Relaxed surfaces of SrZrGe2O7 (P21/c)

Miller indices refer to the conventional cell with roughly a = 8.0 Å, b = 8.3 Å, c = 10.3 Å, beta = 112.0°. A slab's termination, or an adsorbate's site, needn't be the most stable one. Unless it was free, the lattice is the bulk crystal's, which may come from another functional.

A (011) slab (16 Ge, 56 O, 8 Sr and 8 Zr atoms), relaxed in r2SCAN with the first 36 atoms held:
88
Lattice="7.993 0 0 3.7786 12.6403 0 0 0 28.6402" pbc="T T F"
O 6.987 10.056 12.044
Ge 3.684 2.714 12.237
Ge 6.833 2.936 12.498
O 8.745 7.822 12.482
O 3.187 6.878 12.705
Ge 10.413 8.431 12.735
Zr 6.854 12.025 12.731
O 5.885 7.618 12.812
Sr 9.175 5.295 12.941
Zr 4.965 5.823 12.875
Ge 7.264 8.645 13.003
O 6.669 4.593 13.052
O 3.555 4.187 13.196
Sr 11.064 11.859 13.238
O 3.237 1.428 13.313
O 7.109 1.727 13.702
O 8.559 11.618 13.906
O 5.445 11.4 14.277
O 10.541 9.093 14.363
O 7.427 8.875 14.734
O 5.098 6.126 14.938
O 8.97 6.425 15.328
O 8.652 3.666 15.444
Sr 4.922 8.634 15.402
O 5.538 3.26 15.588
Ge 8.722 11.849 15.637
Sr 3.033 2.558 15.699
O 6.322 0.235 15.828
Zr 7.242 2.03 15.765
O 1.027 0.975 15.936
Zr 9.132 8.468 15.909
Ge 5.573 12.062 15.905
Ge 5.374 4.917 16.143
O 3.463 0.031 16.158
Ge 8.524 5.139 16.403
O 8.999 10.437 16.597
O 5.113 5.491 8.133
O 8.715 4.795 8.353
O 5.232 1.001 8.686
O 9.836 7.759 9.127
Sr 5.135 3.331 9.181
O 0.886 1.39 9.26
Ge 8.79 6.332 9.298
O 9.358 10.675 9.259
O 4.411 10.992 9.345
Ge 5.456 6.585 9.378
O 7.211 7.18 9.413
O 4.744 8.235 9.422
Zr 2.989 9.381 9.568
Sr 6.803 9.792 9.63
Zr 1.222 3.369 9.771
Ge 9.16 12.391 9.813
Ge 4.285 12.576 10.155
O 2.998 2.993 10.628
O 9.334 5.381 10.661
O 5.216 5.624 10.848
O 10.626 12.626 10.839
O 7.83 12.296 10.97
O 8.109 3.035 11.343
O 5.351 2.532 11.622
O 2.897 9.619 11.57
O 5.093 12.373 11.705
O 2.9 8.121 16.935
O 6.856 5.321 17.019
O 5.096 10.875 17.07
O 4.098 4.818 17.298
O 8.156 8.198 17.67
O 6.991 2.229 17.793
O 5.36 7.867 17.802
O 2.873 2.472 17.979
O 9.21 4.86 18.012
Ge 3.708 7.917 18.485
Ge 6.826 8.102 18.827
Zr 2.993 4.484 18.87
Sr 9.183 10.701 19.011
Zr 5.004 11.113 19.072
O 4.996 0.673 19.227
O 11.242 12.258 19.218
Ge 6.751 1.268 19.262
Ge 3.417 1.521 19.342
O 3.582 9.501 19.295
O 3.328 6.463 19.38
O 6.628 9.818 19.381
O 2.371 0.094 19.513
Sr 7.073 4.522 19.46
O 6.976 6.852 19.954
O 3.493 3.058 20.288
O 7.094 2.362 20.508

A (12-2) slab (32 Ge, 112 O, 16 Sr and 16 Zr atoms), relaxed in r2SCAN with the first 74 atoms held:
176
Lattice="13.193 0 0 3.7057 15.1758 0 0 0 28.8567" pbc="T T F"
Zr 9.412 4.906 11.947
O 3.404 0.223 12.075
Zr 2.93 4.879 12.092
Sr 10.805 12.213 12.127
O 7.43 5.216 12.155
O 13.103 13.438 12.172
O 3.087 2.818 12.268
Ge 12.758 4.338 12.392
Ge 6.051 6.231 12.401
O 4.682 9.536 12.391
Sr 4.443 12.156 12.426
Ge 7.875 13.826 12.364
O 12.723 8.19 12.512
O 10.103 6.79 12.598
O 11.035 0.562 12.723
O 4.778 5.228 13.002
O 9.415 14.175 13.127
O 6.795 12.776 13.213
Ge 3.054 1.452 13.334
Sr 15.075 8.81 13.299
O 14.836 11.43 13.334
Ge 13.467 14.735 13.324
Ge 11.643 7.14 13.362
O 12.725 2.972 13.457
O 8.383 0.574 13.57
Zr 12.883 0.911 13.633
O 6.415 7.528 13.553
Sr 8.713 8.752 13.598
O 12.408 5.567 13.651
Zr 6.4 0.884 13.778
Ge 5.354 8.931 13.904
O 9.543 4.23 13.963
O 2.281 4.863 14.003
O 3.494 14.01 13.989
O 1.694 1.067 14.339
O 4.429 1.557 14.431
O 6.901 2.783 14.442
O 6.622 9.995 14.414
O 9.094 11.221 14.425
O 11.83 11.712 14.517
O 11.242 7.916 14.854
O 3.981 8.548 14.893
O 13.735 13.944 14.867
Ge 8.169 3.848 14.953
Zr 7.123 11.895 15.079
O 14.308 7.211 15.206
Zr 13.833 11.867 15.224
Sr 4.81 4.026 15.259
O 7.108 5.251 15.304
O 5.14 12.205 15.287
O 13.991 9.807 15.4
O 11.88 1.349 15.522
Ge 1.88 5.639 15.495
Ge 10.469 11.326 15.523
Ge 3.762 13.219 15.532
O 6.728 0.003 15.644
Sr 11.641 3.969 15.558
O 7.814 13.779 15.729
O 8.745 7.55 15.854
O 15.681 12.217 16.134
O 13.993 4.589 16.344
O 3.42 5.988 16.259
Sr 9.08 0.622 16.43
O 8.841 3.243 16.466
Ge 7.472 6.548 16.456
Ge 13.958 8.441 16.465
Ge 9.354 14.128 16.493
O 10.436 9.96 16.588
Sr 2.718 0.565 16.73
O 6.094 7.562 16.701
O 4.126 14.516 16.684
Zr 10.593 7.9 16.764
O 10.119 12.556 16.782
Zr 4.111 7.872 16.909
O 4.892 5.698 7.904
O 11.159 5.517 7.965
O 10.246 14.288 8.043
O 2.335 3.966 8.209
O 3.906 12.751 8.264
O 6.975 12.997 8.461
Ge 3.432 5.22 8.609
O 9.578 8.119 8.636
O 13.422 13.807 8.615
O 9.189 10.937 8.797
Sr 13.39 5.078 8.858
O 2.197 6.576 8.927
Zr 8.998 12.883 8.995
Zr 15.375 13.441 9.026
Ge 11.72 14.257 9.05
Ge 10.427 6.584 9.061
O 1.863 1.09 9.234
Ge 5.44 12.63 9.172
Sr 6.712 5.244 9.311
O 6.384 2.854 9.441
O 12.302 0.033 9.535
O 3.937 8.716 9.595
Ge 9.18 9.449 9.724
Sr 3.856 2.243 9.822
O 8.375 0.642 9.88
O 11.884 7.245 9.911
O 11.014 12.963 9.98
O 9.225 5.776 10.078
Ge 2.574 7.777 10.142
O 5.432 11.147 10.118
Ge 0.823 0.255 10.229
O 3.892 4.7 10.312
O 14.424 8.884 10.361
Sr 10.741 1.747 10.621
Ge 7.375 2.033 10.575
Zr 5.583 9.152 10.568
O 7.65 9.22 10.553
O 5.002 13.729 10.55
Zr 12.436 8.96 10.721
O 15.381 12.439 10.756
O 5.802 7.092 10.906
O 8.41 13.047 10.89
O 10.438 9.653 10.968
O 8.761 3.002 11.139
O 12.865 10.931 11.306
O 11.336 4.137 11.368
O 14.092 4.709 11.365
O 0.336 0.949 11.745
O 2.736 7.017 11.73
O 6.308 1.434 11.812
Ge 14.088 11.997 11.854
Ge 12.628 0.781 17.003
O 7.215 11.345 17.045
O 10.787 5.762 17.126
O 13.187 11.83 17.111
O 12.624 8.069 17.492
O 2.187 8.641 17.488
O 0.658 1.848 17.55
O 4.762 9.776 17.718
O 3.086 3.126 17.889
O 7.721 5.686 17.951
O 8.818 14.907 17.966
O 11.336 0.339 18.101
Zr 1.087 3.819 18.136
Sr 2.782 11.031 18.235
O 5.873 3.558 18.303
Zr 7.94 3.627 18.289
Ge 6.148 10.745 18.282
O 12.227 14.225 18.306
O 12.292 3.894 18.495
O 9.631 8.079 18.545
Ge 12.7 12.523 18.628
O 8.091 1.631 18.738
Ge 10.949 5.002 18.715
O 4.298 7.002 18.778
O 1.64 5.534 18.946
O 6.215 14.991 18.877
Sr 9.667 10.535 19.034
O 5.148 12.136 18.977
Ge 4.343 3.33 19.132
O 9.586 4.062 19.262
O 14.414 12.746 19.322
O 7.14 9.924 19.416
Sr 6.811 7.534 19.546
O 11.66 11.688 19.623
Ge 8.083 0.149 19.684
Ge 3.096 6.194 19.796
Ge 5.508 13.697 19.807
Zr 15.047 14.514 19.831
O 11.326 6.203 19.929
Zr 8.231 15.071 19.861
Sr 13.326 7.7 19.999
O 4.334 1.841 20.06
O 3.945 4.659 20.22
Ge 10.091 7.558 20.247
O 3.807 14.147 20.242
O 10.254 14.957 20.396
O 9.617 0.027 20.593
O 11.188 8.812 20.648
O 6.983 13.666 20.814
O 2.364 7.262 20.891
O 8.631 7.08 20.953

A (11-2) slab (24 Ge, 84 O, 12 Sr and 12 Zr atoms), relaxed in r2SCAN with the first 44 atoms held:
132
Lattice="11.3423 0 0 2.7397 13.0396 0 0 0 27.4536" pbc="T T F"
O 6.398 7.271 11.939
Ge 4.779 2.767 12.004
Ge 11.854 9.309 12.029
O 3.079 3.258 12.101
O 4.603 10.672 12.225
O 5.715 4.229 12.257
Sr 9.314 0.092 12.501
O 9.104 7.423 12.493
O 9.41 4.485 12.6
O 1.058 4.855 12.589
Zr 10.764 6.129 12.635
O 8.597 10.618 12.719
O 0.527 1.523 12.808
Zr 4.973 6.128 12.797
O 11.936 7.834 12.928
Sr 6.564 12.257 13.035
O 5.087 1.441 13.07
O 11.467 10.667 13.101
O 8.003 2.208 13.354
O 4.104 7.908 13.412
Ge 2.317 4.086 13.498
Ge 4.281 9.624 13.57
Ge 9.878 10.949 13.884
Ge 9.102 3.447 13.956
O 10.055 12.666 14.041
O 3.417 5.325 14.1
O 6.333 6.093 14.384
Sr 7.595 8.316 14.419
O 2.692 9.906 14.352
O 13.565 12.739 14.526
O 10.892 6.01 14.645
Zr 6.446 1.405 14.656
O 5.562 9.956 14.735
Zr 0.655 1.405 14.819
O 10.361 2.679 14.865
O 2.01 3.048 14.854
O 2.315 0.111 14.96
Sr 2.105 7.441 14.952
O 5.704 3.305 15.196
O 9.556 9.901 15.229
O 8.341 4.276 15.353
Ge 6.64 4.767 15.45
Ge 13.647 11.264 15.424
O 5.021 0.263 15.514
O 11.24 0.846 7.827
O 12.03 3.992 7.934
O 4.825 6.689 8.102
O 10.067 7.247 8.083
O 6.814 1.228 8.31
Sr 6.78 9.489 8.432
O 11.686 12.345 8.423
O 3.759 0.825 8.468
Zr 10.808 2.783 8.527
Sr 11.56 9.024 8.506
Zr 5.133 2.261 8.585
O 3.787 3.911 8.601
O 8.921 10.59 8.625
O 2.528 10.849 8.627
Ge 13.412 12.524 8.684
O 6.36 4.153 8.814
O 9.448 4.305 8.883
Ge 4.974 5.148 8.955
O 2.05 7.351 9.108
Ge 9.756 6.013 9.198
O 5.224 11.385 9.229
Ge 3.717 7.409 9.345
Ge 7.993 0.479 9.355
O 4.542 8.871 9.725
Ge 6.157 12.752 9.745
O 9.106 1.687 9.968
Sr 1.724 4.801 9.963
O 8.146 6.278 10.027
O 0.605 2.556 10.213
Zr 3.634 10.547 10.381
O 5.334 2.14 10.495
O 4.212 5.992 10.483
O 7.767 9.105 10.489
Zr 9.076 10.817 10.504
O 2.7 12.749 10.509
O 10.903 6.013 10.565
Sr 7.875 3.744 10.738
O 10.715 9.443 10.721
O 7.443 12.113 10.693
O 10.286 12.549 10.745
O 2.55 0.532 11.099
Ge 0.914 1.163 11.16
Ge 7.94 7.558 11.212
O 2.063 9.737 11.318
O 12.096 10.837 16.136
Ge 6.219 13.015 16.242
Ge 10.505 6.37 16.293
O 8.869 7.002 16.355
Sr 3.545 3.79 16.716
O 3.873 8.025 16.709
O 3.444 11.13 16.732
O 6.716 8.46 16.761
O 0.516 1.52 16.888
O 11.459 7.824 16.945
Zr 5.083 9.756 16.949
O 7.208 1.542 16.971
O 6.085 5.394 16.959
O 6.392 11.468 16.965
Zr 10.525 10.026 17.073
O 10.815 4.977 17.24
O 3.273 1.255 17.427
Sr 9.695 2.733 17.491
O 2.313 5.846 17.485
Ge 8.002 7.821 17.708
O 9.617 11.702 17.728
Ge 7.702 0.124 18.108
Ge 3.426 7.054 18.098
O 8.935 9.189 18.224
O 9.369 0.182 18.346
Ge 1.663 1.52 18.256
Ge 6.445 2.386 18.499
O 1.971 3.228 18.571
O 5.059 3.381 18.64
Ge 12.089 8.05 18.769
O 11.631 9.724 18.827
O 5.238 9.983 18.829
O 7.632 3.622 18.852
Zr 11.953 4.751 18.927
Zr 6.287 5.273 18.869
Sr 2.599 11.549 18.948
O 7.66 6.709 18.985
O 2.473 8.228 19.031
Sr 7.379 11.084 19.021
O 4.605 6.306 19.144
O 1.352 0.287 19.371
O 6.595 0.844 19.351
O 10.731 3.542 19.52
O 11.522 6.687 19.627

A (110) slab (16 Ge, 56 O, 8 Sr and 8 Zr atoms), relaxed in r2SCAN with the first 32 atoms held:
88
Lattice="10.4544 0 0 -2.889 10.9682 0 0 0 27.0406" pbc="T T F"
O 0.103 1.875 11.281
Ge 1.828 1.996 11.427
Sr 2.361 5.564 12.062
O 4.296 7.307 12.099
Zr 8.094 5.801 12.173
Zr 9.376 0.398 12.26
O 7.499 1.513 12.296
Sr 4.653 0.49 12.505
Ge -1.184 9.034 12.531
Ge 4.043 8.999 12.563
O -2.307 10.33 12.752
O 2.649 2.029 12.953
O 5.527 9.708 13.095
O 6.433 5.232 13.168
O -1.987 7.616 13.181
O 0.3 9.509 13.278
O 9.053 4.842 13.762
O 3.826 4.643 13.946
O 0.886 6.736 13.86
O 2.92 9.12 13.873
O 9.592 1.354 14.088
O 1.206 4.021 14.289
Sr 7.589 2.893 14.535
Ge 0.083 5.317 14.51
Ge 5.31 5.352 14.477
O 4.742 1.87 14.744
Zr 2.866 2.985 14.78
O 5.057 7.044 14.942
Zr 1.259 8.551 14.868
Sr 6.991 8.788 14.978
Ge -0.041 1.387 15.613
O 1.684 1.508 15.759
O 6.415 10.693 7.637
O 3.857 2.118 8.228
O 1.484 0.365 8.374
O -0.891 7.121 8.575
Ge 3.105 0.545 8.734
Sr 7.979 9.209 8.712
O 3.76 10.708 8.715
O 1.156 10.066 8.811
Ge 8.312 0.204 8.896
O 4.516 7.918 9.345
O 8.121 1.996 9.383
Zr 2.84 9.126 9.451
Sr -0.493 3.823 9.66
Zr 4.028 3.269 9.795
Ge -0.089 7.305 10.057
O 4.416 5.21 10.199
O 1.662 7.458 10.177
O 6.123 10.58 10.437
O 3.124 1.139 10.546
Ge 5.136 6.816 10.532
O 2.123 3.566 10.577
O 5.503 2.465 10.809
O 6.843 6.789 10.764
O -0.9 8.757 10.812
Ge 7.253 2.472 10.855
O 7.984 4.032 11.041
O -0.447 5.879 11.116
O 3.169 9.835 11.295
O 6.184 4.516 15.746
O -0.654 8.472 15.925
O 1.369 10.319 16
Ge 4.989 0.911 16.185
O 6.739 0.918 16.232
O -0.201 5.594 16.229
O 2.51 7.562 16.277
O 9.118 2.244 16.495
Ge 4.217 7.535 16.509
O 7.23 10.785 16.464
O 3.23 3.771 16.603
O 4.937 9.141 16.841
O 7.691 6.894 16.864
Ge -1.012 7.046 16.984
Zr 8.213 0.114 17.245
Sr -0.609 10.529 17.38
Zr 6.513 5.226 17.59
O 4.121 1.387 17.657
O 4.837 6.433 17.695
Ge 3.929 3.179 18.144
O 8.197 4.285 18.229
Ge 9.137 2.838 18.306
O 5.593 3.643 18.326
Sr 1.374 5.143 18.328
O -0.21 7.23 18.466
O 0.303 3.018 18.667
O 8.384 1.265 18.813
O 2.938 3.658 19.404

A (11-1) slab (16 Ge, 56 O, 8 Sr and 8 Zr atoms), relaxed in r2SCAN with the first 36 atoms held:
88
Lattice="10.6197 0 0 3.172 10.8897 0 0 0 28.7938" pbc="T T F"
O 5.907 0.61 12.084
O 0.467 0.886 12.269
Ge 10.143 8.326 12.446
O 3.13 8.809 12.412
O 5.025 6.791 12.673
O 8.473 8.727 12.65
O 2.184 5.237 12.83
O 7.362 5.395 13.122
O 10.11 4.074 13.191
O 4.766 3.83 13.251
O 2.231 2.477 13.377
O 6.487 10.393 13.454
O 8.749 0.311 13.618
Ge 3.097 3.996 13.669
Ge 8.748 4.806 13.979
O 11.008 8.477 13.986
Sr 6.34 2.056 14.207
Sr 6.899 7.612 14.328
Sr 2.617 7.217 14.466
Sr 10.623 1.883 14.587
O 9.127 6.352 14.808
Ge 11.387 10.022 14.815
Ge 6.419 10.833 15.125
O 8.215 3.628 15.176
O 3.029 4.435 15.34
O 4.113 1.462 15.417
O 1.577 0.109 15.543
O 10.025 10.754 15.603
O 12.773 9.434 15.672
O 7.332 9.592 15.964
O 11.662 6.101 16.143
O 4.491 8.037 16.12
Ge 9.993 6.502 16.347
O 6.386 6.02 16.382
O 5.877 3.053 16.525
O 11.056 3.329 16.71
O 4.202 0.646 7.654
O 10.091 10.035 7.795
O 3.328 5.005 8.057
Ge 8.735 10.876 8.414
Sr 3.732 2.658 8.779
Sr 10.425 8.277 9.18
O 6.034 1.562 9.343
Ge 3.239 5.832 9.518
O 8.376 9.766 9.842
O 12.144 6.006 10.046
O 3.856 7.445 9.966
O 4.307 4.797 10.571
O 8.502 1.002 10.78
O 1.278 3.211 10.809
O 3.171 1.12 10.928
Ge 6.826 1.53 10.889
O 5.806 9.028 11.16
O 11.126 9.239 11.319
O 6.834 3.184 11.538
Ge 4.454 8.033 11.528
Zr 7.393 10.223 11.546
Zr 11.312 5.014 11.578
Ge 1.83 1.833 11.737
O 10.162 6.681 11.837
Zr 5.751 4.853 11.911
Zr 12.66 10.57 11.866
Zr 7.476 4.258 16.928
Zr 3.765 9.976 16.882
O 9.973 8.148 16.957
Ge 4.514 2.105 17.057
Zr 2.123 4.606 17.247
Zr 8.823 9.815 17.216
O 10.13 0.755 17.255
Ge 5.062 6.796 17.266
O 9.01 5.59 17.475
O 3.71 5.8 17.634
Ge 10.138 2.408 17.905
O 3.173 2.819 17.866
O 5.066 0.728 17.985
O 8.462 2.937 18.013
O 5.209 10.031 18.223
O 7.992 8.823 18.748
O 5.66 7.383 18.827
O 11.759 5.062 18.951
Ge 6.277 8.997 19.276
O 10.93 2.377 19.451
Sr 9.711 6.552 19.614
Sr 2.612 1.28 20.015
Ge 11.4 3.952 20.38
O 6.188 9.824 20.737
O 10.044 4.793 20.999
O 2.142 3.292 21.139
